Relaxed surfaces of SSe3Mg4 (P-43m)

Miller indices refer to the conventional cell with roughly a = 5.9 Å. A slab's termination, or an adsorbate's site, needn't be the most stable one. Unless it was free, the lattice is the bulk crystal's, which may come from another functional.

A (110) slab (12 Mg, 3 S and 9 Se atoms), relaxed in r2SCAN with the first 8 atoms held:
24
Lattice="5.8752 0 0 0 8.3087 0 0 0 24.7596" pbc="T T F"
Mg 1.431 4.154 11.314
Mg 1.431 0 11.422
Se 2.938 2.077 11.368
Se 2.938 6.232 11.368
S 0 0 13.445
Mg 4.444 2.024 13.445
Se 0 4.154 13.445
Mg 4.444 6.285 13.445
Se 3.027 2.118 7.075
Se 3.027 6.191 7.075
Mg 1.859 0 7.631
Mg 1.721 4.154 7.64
Mg 4.41 2.142 9.214
Mg 4.41 6.166 9.214
Se 5.845 0 9.308
S 5.854 4.154 9.319
Mg 1.384 0 15.534
Se 2.92 2.061 15.519
Se 2.92 6.248 15.519
Mg 1.435 4.154 15.609
Mg 4.775 2.111 17.233
Mg 4.775 6.198 17.233
S 0.038 4.154 17.59
Se 0.11 0 17.747

A (210) slab (32 Mg, 8 S and 24 Se atoms), relaxed in r2SCAN with the first 24 atoms held:
64
Lattice="11.7503 0 0 0 13.1373 0 0 0 24.8298" pbc="T T F"
Mg 1.431 11.15 10.495
Mg 7.306 11.15 10.495
Se 2.938 0 11.101
Se 8.813 0 11.101
Se 0 6.569 11.101
Se 5.875 6.569 11.101
Mg 1.431 1.988 11.707
Mg 7.306 1.988 11.707
Mg 4.444 8.59 11.775
Mg 10.319 8.59 11.775
Se 2.938 3.941 12.415
Se 8.813 3.941 12.415
S 0 10.51 12.415
S 5.875 10.51 12.415
Mg 1.431 5.895 13.123
Mg 7.306 5.895 13.123
Mg 4.444 12.43 13.055
Mg 10.319 12.43 13.055
Se 0 1.314 13.729
Se 5.875 1.314 13.729
Se 2.938 7.882 13.729
Se 8.813 7.882 13.729
Mg 1.431 9.87 14.335
Mg 7.306 9.87 14.335
Se 3.171 0.881 7.192
S 0.117 7.541 7.195
Mg 10.957 9.424 8.098
Mg 2.072 2.847 8.189
Mg 6.142 4.354 8.21
Se 3.467 5.053 8.243
Se 8.524 5.166 8.202
Mg 3.398 11.528 8.174
Se 0.253 11.748 8.32
Se 5.928 11.799 8.484
Mg 1.617 7.193 8.915
Mg 4.748 0.763 9.149
Mg 10.729 0.45 9.445
Mg 7.771 7.132 9.476
S 0.062 2.642 9.696
Se 3.012 9.291 9.687
Se 8.935 9.302 9.732
S 5.875 2.724 9.927
Mg 10.226 4.602 10.213
Mg 4.378 4.56 10.56
Mg 10.253 3.322 14.27
Mg 4.351 3.28 14.616
S 0 5.158 14.903
S 5.937 5.241 15.134
Se 3.06 11.718 15.098
Se 8.887 11.728 15.143
Mg 1.896 0.75 15.354
Mg 4.854 7.433 15.385
Mg 10.623 7.119 15.68
Mg 7.492 0.69 15.914
Se 0.053 9.221 16.345
Se 6.128 9.272 16.51
Se 2.649 2.716 16.628
Se 9.342 2.829 16.587
Mg 0.267 3.528 16.619
Mg 7.947 5.035 16.641
Mg 9.273 9.492 16.656
Mg 5.082 11.596 16.732
S 5.992 0.342 17.634
Se 9.046 7.001 17.638

A (111) slab (16 Mg, 4 S and 12 Se atoms), relaxed in r2SCAN with the first 12 atoms held:
32
Lattice="8.3087 0 0 4.1544 7.1956 0 0 0 27.8005" pbc="T T F"
S 0 0 11.378
Se 4.154 0 11.378
Se 2.077 3.598 11.378
Se 6.232 3.598 11.378
Mg 0 0 13.856
Mg 6.285 3.629 13.944
Mg 10.332 3.629 13.944
Mg 8.309 7.134 13.944
Se 2.077 1.199 14.77
Se 6.232 1.199 14.77
Se 4.154 4.797 14.77
S 8.309 4.797 14.77
Mg 2.03 1.172 7.778
Mg 6.279 1.172 7.777
Mg 4.155 4.851 7.778
Se 8.309 2.562 7.945
Se 6.374 5.914 7.949
Se 10.244 5.914 7.945
S 4.155 2.398 8.051
Mg 8.309 2.349 10.5
Mg 6.188 6.021 10.504
Mg 10.429 6.021 10.5
Mg 4.154 2.398 10.568
Mg 8.219 4.849 17.214
Mg 2.109 1.024 17.298
Mg 4.322 4.857 17.298
Mg 6.148 1.247 17.435
S 4.035 2.468 18.138
Se 8.383 2.417 18.253
Se 10.407 5.923 18.253
Se 6.296 5.959 18.356
Mg 2.126 3.569 19.073

A (331) slab (32 Mg, 8 S and 24 Se atoms), relaxed in r2SCAN with the first 27 atoms held:
64
Lattice="8.3087 0 0 4.1544 18.1085 0 0 0 24.1529" pbc="T T F"
Mg 2.131 3.373 9.925
Mg 6.178 3.373 9.925
Mg 4.154 12.341 9.96
S 4.154 4.765 10.254
Se 8.309 4.765 10.254
Se 6.232 13.82 10.254
Se 10.386 13.82 10.254
Mg 8.309 18.084 11.204
Mg 2.131 9.091 11.273
Mg 6.178 9.091 11.273
Mg 4.154 18.059 11.308
Se 2.077 1.43 11.601
Se 6.232 1.43 11.601
S 4.154 10.484 11.601
Se 8.309 10.484 11.601
Mg 4.154 5.694 12.551
Mg 6.178 14.81 12.621
Mg 10.44 14.81 12.621
Mg 8.309 5.669 12.656
Se 2.077 7.148 12.949
Se 6.232 7.148 12.949
S 4.154 16.202 12.949
Se 8.309 16.202 12.949
Mg 4.154 11.412 13.899
Mg 2.024 2.42 13.969
Mg 6.285 2.42 13.969
Mg 8.309 11.388 14.004
Se 2.118 2.665 7.43
Se 6.191 2.665 7.43
Se 4.154 11.762 7.423
S 8.309 11.645 7.552
Mg 4.154 1.321 7.741
Mg 6.261 10.512 7.68
Mg 10.357 10.512 7.68
Mg 8.309 1.464 7.765
Se 2.113 8.191 8.709
Se 6.196 8.191 8.709
Se 4.154 17.214 8.717
S 8.309 17.218 8.768
Mg 4.154 6.801 9.114
Mg 6.289 15.955 9.07
Mg 10.328 15.955 9.07
Mg 8.309 6.984 9.255
Mg 8.309 12.372 9.902
Se 4.154 3.806 14.17
S 8.309 3.802 14.153
Se 6.229 12.858 14.183
Se 10.388 12.858 14.183
Mg 4.154 17.29 15.444
S 8.309 9.569 15.497
Mg 8.309 17.342 15.542
Se 2.055 0.601 15.646
Se 6.254 0.601 15.646
Mg 2.028 8.303 15.556
Mg 6.281 8.303 15.556
Se 4.154 9.64 15.637
Mg 8.309 5.116 16.233
Mg 4.154 5.262 16.281
Mg 6.258 14.306 16.306
Mg 10.36 14.306 16.306
S 8.309 15.293 16.857
Se 2.035 6.226 17.054
Se 6.273 6.226 17.054
Se 4.154 15.316 17.08

A (110) slab (24 Mg, 6 S and 18 Se atoms), relaxed in r2SCAN:
48
Lattice="8.3087 0 0 0 11.7503 0 0 0 26.8904" pbc="T T F"
Se 2.117 8.79 7.03
Se 6.192 8.79 7.03
Mg 0 9.795 7.724
Mg 4.154 9.948 7.734
Mg 2.127 7.158 9.039
Mg 6.182 7.158 9.039
Se 0 5.787 9.109
Se 0 0.118 9.272
S 4.154 0.086 9.336
S 4.154 5.889 9.277
Mg 2.138 1.318 9.792
Mg 6.17 1.318 9.792
Se 2.048 8.878 11.197
Se 6.261 8.878 11.197
Mg 4.154 4.64 11.272
Mg 0 4.657 11.31
Mg 4.154 10.287 11.408
Se 2.074 3.091 11.508
Se 6.235 3.091 11.508
Mg 0 10.37 11.501
Mg 2.016 7.428 13.3
Mg 6.292 7.428 13.3
Se 4.154 0.12 13.411
S 0 5.99 13.43
S 0 0.114 13.461
Se 4.154 5.995 13.479
Mg 2.016 1.552 13.59
Mg 6.292 1.552 13.59
Mg 0 4.495 15.389
Se 2.074 8.966 15.382
Se 6.235 8.966 15.382
Mg 4.154 4.412 15.483
Mg 0 10.532 15.581
Mg 4.154 10.515 15.619
Se 2.048 3.003 15.694
Se 6.261 3.003 15.694
Mg 2.138 7.193 17.098
Mg 6.17 7.193 17.098
S 4.154 0.013 17.613
Se 0 5.993 17.619
S 4.154 5.961 17.554
Se 0 11.662 17.782
Mg 2.127 1.282 17.852
Mg 6.182 1.282 17.852
Mg 0 3.92 19.167
Mg 4.154 4.073 19.156
Se 2.117 2.915 19.86
Se 6.192 2.915 19.86
